Relaxed structures from a DFT study of the aqueous cleavage of the Si-Ge bond of SiHF2-GeH3 (a cluster model of SiGe) by HF2⁻; 3 further explicit waters

They can include metastable forms and fragments. Learned potentials proposed many of the starting structures.

The reactants' complex (4 F, 1 Ge, 11 H, 3 O and 1 Si atoms, charge -1, singlet), relaxed in B3LYP-D4 in a continuum of water:
20
pbc="F F F"
F 1.247 1.18 2.935
Si 0.202 0.623 1.792
F -1.126 1.466 2.207
Ge 0.032 -1.709 2.257
F -1.715 2.057 -1.491
F 0.317 2.683 -2.338
O 2.032 0.533 -2.395
O 0.403 -1.626 -1.597
O -1.331 -0.094 -0.104
H 0.791 1.159 0.556
H -1.411 -2.204 2.056
H 0.464 -1.982 3.711
H 0.967 -2.49 1.314
H -0.659 2.39 -1.933
H 1.422 1.3 -2.367
H 1.482 -0.232 -2.117
H 0.874 -2.172 -0.949
H -0.266 -1.136 -1.061
H -2.183 -0.472 0.16
H -1.541 0.725 -0.637

The products' complex (4 F, 1 Ge, 11 H, 3 O and 1 Si atoms, charge -1, singlet), relaxed in B3LYP-D4 in a continuum of water:
20
pbc="F F F"
F -1.254 1.074 -1.553
Si 0.192 1.119 -2.341
F 0.317 -0.592 -2.14
Ge 0.651 1.463 1.985
F 1.502 1.302 -1.374
F 0.055 2.801 -2.501
O -2.67 -1.119 -0.321
O -0.908 -2.385 1.446
O 1.391 -1.863 0.031
H 0.295 0.948 -3.799
H 0.767 2.859 1.349
H 0.38 1.613 3.494
H -0.504 0.689 1.335
H -0.87 -1.856 2.258
H -2.058 -1.555 0.314
H -2.14 -0.414 -0.73
H -0.049 -2.203 0.989
H 1.971 0.696 1.787
H 1.889 -1.191 0.524
H 1.043 -1.384 -0.752

An intermediate (4 F, 1 Ge, 11 H, 3 O and 1 Si atoms, charge -1, singlet), relaxed in B3LYP-D4 in a continuum of water:
20
pbc="F F F"
F -0.029 1.315 2.006
Si -1.367 0.665 1.059
F -0.888 -0.867 1.508
Ge -0.453 1.698 -0.905
F -2.667 -0.053 0.136
F 0.927 -1.691 -1.887
O 1.539 -1.727 0.445
O -1.891 -1.938 -1.797
O 2.547 0.587 1.419
H -2.336 1.297 1.981
H -1.054 1.182 -2.232
H 1.083 1.556 -1.005
H -0.736 3.221 -0.856
H 0.684 -1.671 0.913
H 2.011 -0.898 0.731
H 1.213 -1.685 -0.902
H -0.922 -1.824 -1.844
H -2.184 -1.279 -1.138
H 2.86 1.171 0.711
H 1.663 0.942 1.659

An intermediate (4 F, 1 Ge, 11 H, 3 O and 1 Si atoms, charge -1, singlet), relaxed in B3LYP-D4 in a continuum of water:
20
pbc="F F F"
F -0.892 1.285 2.937
Si -1.31 1.357 1.255
F 0.453 1.64 0.856
Ge -0.897 -1.075 1.11
F -2.981 1.059 1.59
F -1.664 1.393 -0.495
O 2.579 -1.631 -0.28
O -0.347 0.416 -2.553
O 1.715 0.664 -1.081
H -1.491 2.845 1.312
H -0.992 -1.765 -0.293
H -1.849 -1.966 1.98
H 0.513 -1.565 1.607
H -0.589 -0.512 -2.698
H 2.522 -2.313 -0.969
H 1.908 -1.886 0.382
H 0.95 0.506 -1.759
H -0.948 0.733 -1.832
H 1.247 1.065 -0.27
H 2.074 -0.252 -0.799

An intermediate (4 F, 1 Ge, 11 H, 3 O and 1 Si atoms, charge -1, singlet), relaxed in B3LYP-D4 in a continuum of water:
20
pbc="F F F"
F -1.715 1.006 0.523
Si -2.417 -0.337 -0.134
F -3.124 0.624 -1.335
Ge 1.396 1.003 -2.099
F -1.526 -1.125 -1.26
F -1.652 -1.286 1.094
O 0.816 -2.377 0.963
O 2.026 -0.099 0.806
O 0.422 1.301 2.296
H -3.73 -0.822 0.317
H 0.115 1.931 -2.263
H 1.043 0.001 -3.283
H 2.392 1.922 -2.934
H 1.6 -1.03 0.841
H -0.119 -2.072 0.976
H 0.902 -2.909 0.156
H -0.392 1.273 1.754
H 1.856 0.271 -0.19
H 0.655 2.24 2.36
H 1.452 0.486 1.414

An intermediate (4 F, 1 Ge, 11 H, 3 O and 1 Si atoms, charge -1, singlet), relaxed in B3LYP-D4 in a continuum of water:
20
pbc="F F F"
F 3.36 0.129 0.943
Si 1.873 -0.2 0.177
F 1.162 1.139 0.826
Ge 1.58 -2.281 1.321
F -1.667 3.028 -0.862
F -2.608 1.884 0.876
O -1.985 -0.676 0.715
O -0.349 1.405 -2.468
O 0.186 -0.535 -0.773
H 2.43 -0.022 -1.178
H 2.154 -2.214 2.754
H 2.354 -3.396 0.579
H 0.109 -2.739 1.42
H -2.138 2.461 0.01
H -1.741 -0.994 1.598
H -2.242 0.274 0.837
H -0.869 2.042 -1.914
H -0.939 1.153 -3.195
H -0.029 0.168 -1.464
H -0.64 -0.624 -0.202
